Relaxed surfaces of AgNi4Bi5 (Cmcm)

Miller indices refer to the conventional cell with roughly a = 20.9 Å, b = 7.3 Å, c = 5.3 Å. A slab's termination, or an adsorbate's site, needn't be the most stable one. Unless it was free, the lattice is the bulk crystal's, which may come from another functional.

A (511) slab (8 Ag, 40 Bi and 32 Ni atoms), relaxed in r2SCAN+rVV10 with the first 35 atoms held:
80
Lattice="8.9915 0 0 3.4202 14.9992 0 0 0 26.5565" pbc="T T F"
Bi 11.078 10.519 11.399
Bi 7.897 13.823 11.427
Bi 7.862 4.711 11.543
Bi 4.949 7.704 11.536
Bi 1.833 1.844 11.731
Ni 7.662 7.413 11.728
Ni 4.75 10.406 11.721
Ni 4.496 1.519 11.837
Ni 1.583 4.512 11.829
Bi 7.413 10.081 11.826
Ag 10.828 13.462 11.779
Bi 4.296 4.221 12.022
Bi 10.375 7.214 12.015
Bi 4.768 13.101 12.131
Bi 7.159 1.406 12.159
Ni 6.079 5.876 13.228
Ni 3.166 8.868 13.22
Ni 8.991 2.975 13.329
Ag 9.245 11.925 13.278
Ni 6.333 14.982 13.336
Bi 7.912 7.445 14.398
Bi 4.731 10.749 14.426
Bi 4.695 1.637 14.542
Bi 1.783 4.63 14.535
Ni 4.496 4.339 14.727
Ni 10.575 7.331 14.72
Bi 11.078 13.769 14.73
Ni 7.408 1.438 14.828
Bi 4.246 7.007 14.825
Ag 7.662 10.388 14.778
Ni 4.75 13.444 14.836
Bi 1.13 1.146 15.02
Bi 7.209 4.139 15.014
Bi 10.593 10.027 15.129
Bi 7.413 13.331 15.158
Ag 3.454 2.984 7.33
Bi 10.609 13.032 8.334
Bi 5.478 13.524 8.316
Bi 7.716 2.162 8.369
Bi 2.096 7.841 8.461
Bi 8.256 10.794 8.516
Bi 5.052 4.923 8.638
Ag 1.779 1.369 8.794
Bi 7.294 7.38 8.767
Bi 4.623 10.146 8.852
Ni 10.889 10.454 8.918
Bi 4.739 1.054 9.035
Bi 1.355 4.251 8.952
Ni 7.66 4.653 9.027
Ni 8.034 13.378 8.978
Ni 4.65 7.501 9.064
Ni 9.332 6.363 9.889
Ni 3.582 12.244 9.964
Ag 12.239 14.973 10.009
Ni 9.197 8.906 10.208
Ni 6.274 11.879 10.235
Ni 3.05 5.953 10.303
Ni 6.044 3.034 10.362
Ni 9.044 5.82 16.202
Ni 3.02 2.901 16.254
Ni 3.228 11.968 16.335
Ni 9.297 14.966 16.362
Ag 6.225 8.88 16.527
Ni 5.912 11.605 16.603
Ni 5.712 2.538 16.668
Ni 1.426 1.382 17.492
Ni 7.423 4.211 17.516
Bi 10.442 7.748 17.474
Bi 4.647 4.626 17.612
Ni 10.457 10.455 17.567
Ni 7.61 13.393 17.635
Bi 4.875 13.722 17.682
Bi 7.787 1.525 17.767
Ag 4.293 7.442 17.754
Bi 1.074 3.981 17.919
Bi 10.242 13.052 18.033
Bi 3.983 1.007 18.088
Bi 7.358 6.706 18.131
Bi 4.024 10.299 18.235
Bi 7.895 10.8 18.197

A (100) slab (2 Ag, 10 Bi and 8 Ni atoms), relaxed in r2SCAN+rVV10 with the first 4 atoms held:
20
Lattice="5.3357 0 0 0 7.2371 0 0 0 22.7578" pbc="T T F"
Bi 1.334 2.387 11.424
Bi 4.002 4.85 11.424
Ni 0 0 11.49
Ni 2.668 0 11.49
Ag 0 0 7.248
Ag 2.668 0 7.248
Bi 1.334 2.684 7.274
Bi 4.002 4.553 7.274
Ni 0 3.619 9.437
Ni 2.668 3.619 9.437
Bi 4.002 1.326 9.536
Bi 1.334 5.912 9.536
Bi 4.002 1.323 13.447
Bi 1.334 5.914 13.447
Ni 0 3.619 13.517
Ni 2.668 3.619 13.517
Ni 0 0 15.173
Ni 2.668 0 15.173
Bi 1.334 2.281 15.5
Bi 4.002 4.956 15.5

A (311) slab (6 Ag, 30 Bi and 24 Ni atoms), relaxed in r2SCAN+rVV10 with the first 23 atoms held:
60
Lattice="8.9915 0 0 0.2538 12.2963 0 0 0 25.1768" pbc="T T F"
Ni 6.079 2.978 10.602
Bi 4.949 7.778 10.631
Ni 7.662 7.543 10.888
Bi 1.383 7.419 11.214
Ag 0 0 11.291
Bi 7.862 4.877 11.367
Ni 1.583 4.753 11.694
Bi 4.296 4.518 11.951
Ni 3.166 9.318 11.98
Bi 1.833 2.143 12.249
Ni 4.496 1.853 12.431
Ni 6.079 6.418 12.717
Bi 4.731 11.435 12.691
Bi 7.159 1.822 12.771
Ag 7.662 11.171 13.12
Ni 8.991 3.628 13.523
Bi 7.912 8.224 13.469
Bi 1.602 10.907 13.549
Ni 1.583 8.193 13.809
Bi 4.246 7.904 13.99
Ni 2.913 0.728 14.26
Bi 1.783 5.528 14.289
Ni 4.496 5.293 14.546
Bi 2.155 6.988 7.542
Ag 3.193 2.5 7.714
Bi 4.814 9.74 7.682
Bi 7.476 6.82 8.233
Ni 4.771 7.143 8.204
Bi 5.054 4.494 8.429
Bi 7.482 1.528 8.834
Ni 6.22 11.65 8.807
Ni 7.587 4.226 8.925
Bi 1.216 4.254 8.956
Bi 1.768 10.773 9.025
Ni 0.38 8.46 9.07
Ag 1.375 1.346 9.362
Ni 2.918 8.588 9.391
Bi 4.356 0.968 9.901
Ni 3.155 5.86 9.871
Bi 7.598 10.094 10.192
Ni 4.381 10.535 10.198
Bi 7.187 5.113 14.754
Bi 4.6 2.647 14.988
Ag 6.084 10.33 15.203
Ni 7.479 2.507 15.286
Ni 8.77 9.86 15.301
Ni 9.043 7.089 15.583
Bi 1.107 2.228 15.689
Ni 1.626 11.768 15.929
Ni 2.807 4.222 16.224
Bi 1.832 8.904 16.525
Ni 5.842 1.194 16.603
Bi 4.08 11.887 16.648
Bi 8.171 12.078 16.568
Ag 4.694 8.63 16.817
Bi 4.74 5.722 17.234
Ni 7.436 5.757 17.152
Bi 7.54 8.42 17.335
Bi 0.991 5.563 17.603
Bi 6.991 3.285 17.792

A (401) slab (6 Ag, 30 Bi and 24 Ni atoms), relaxed in r2SCAN+rVV10 with the first 22 atoms held:
60
Lattice="7.2371 0 0 3.6186 14.9526 0 0 0 25.547" pbc="T T F"
Ni 3.619 5.332 10.842
Bi 6.005 11.063 10.967
Ag 7.237 1.904 11.158
Bi 4.85 7.698 11.348
Ni 7.237 13.428 11.474
Bi 5.944 4.486 11.884
Ni 3.619 10.065 11.855
Bi 4.579 0.952 12.092
Ni 7.237 6.792 12.329
Bi 9.562 12.37 12.3
Ni 3.619 3.428 12.711
Bi 8.469 9.159 12.836
Ag 0 0 13.027
Bi 2.387 5.794 13.217
Ni 7.237 11.524 13.342
Ni 3.619 8.161 13.724
Bi 1.294 2.582 13.753
Bi 6.277 14.001 13.961
Ni 7.237 4.888 14.198
Bi 4.912 10.466 14.169
Ni 3.619 1.524 14.579
Bi 6.005 7.255 14.705
Bi 2.249 0.204 7.467
Ag 6.954 5.959 7.512
Bi 5.007 11.758 7.697
Bi 5.827 8.477 8.122
Ni 3.679 2.322 8.153
Bi 4.297 4.901 8.197
Bi 5.986 1.228 8.421
Ni 3.648 13.922 8.403
Ni 7.183 10.637 8.768
Bi 8.425 12.971 9.006
Ni 3.643 7.299 9.128
Ag 6.991 3.824 9.176
Bi 2.396 9.617 9.379
Ni 3.667 0.341 9.706
Bi 8.507 6.381 9.911
Ni 3.666 11.919 10.019
Bi 2.541 2.955 10.276
Ni 7.209 8.662 10.483
Bi 4.957 14.295 10.52
Ag 3.527 13.095 15.034
Bi 4.92 3.823 15.091
Ni 7.26 9.763 15.205
Ni 1.104 0.556 15.512
Ni 3.625 6.354 15.495
Ni 5.967 12.098 15.824
Ni 7.289 2.932 15.948
Bi 5.823 0.761 16.212
Bi 2.367 8.56 16.207
Ni 7.124 14.518 16.317
Bi 8.411 12.062 16.373
Bi 8.255 5.28 16.699
Ni 7.169 7.644 16.88
Ag 3.833 10.946 16.988
Bi 2.51 2.044 17.101
Ni 3.476 4.509 17.051
Bi 5.007 13.759 17.608
Bi 4.893 6.569 17.823
Bi 6.42 9.952 17.755
